Relaxed crystal structures

CsRb2Bi (P63mc), relaxed in r2SCAN+rVV10:
{"group": "P6_3mc", "cell": {"a": 6.454, "c": 11.614}, "sites": [["Bi", "2b", "1/3", "2/3", 0.25], ["Rb", "2a", 0, 0, 0.2465], ["Cs", "2b", "1/3", "2/3", 0.5857], ["Rb", "2b", "1/3", "2/3", 0.9182]]}

CsRb2Bi (F-43m), relaxed in r2SCAN+rVV10:
{"group": "F-43m", "cell": {"a": 9.06}, "sites": [["Bi", "4a", 0, 0, 0], ["Rb", "4b", 0.5, 0.5, 0.5], ["Cs", "4c", 0.25, 0.25, 0.25], ["Rb", "4d", 0.75, 0.75, 0.75]]}
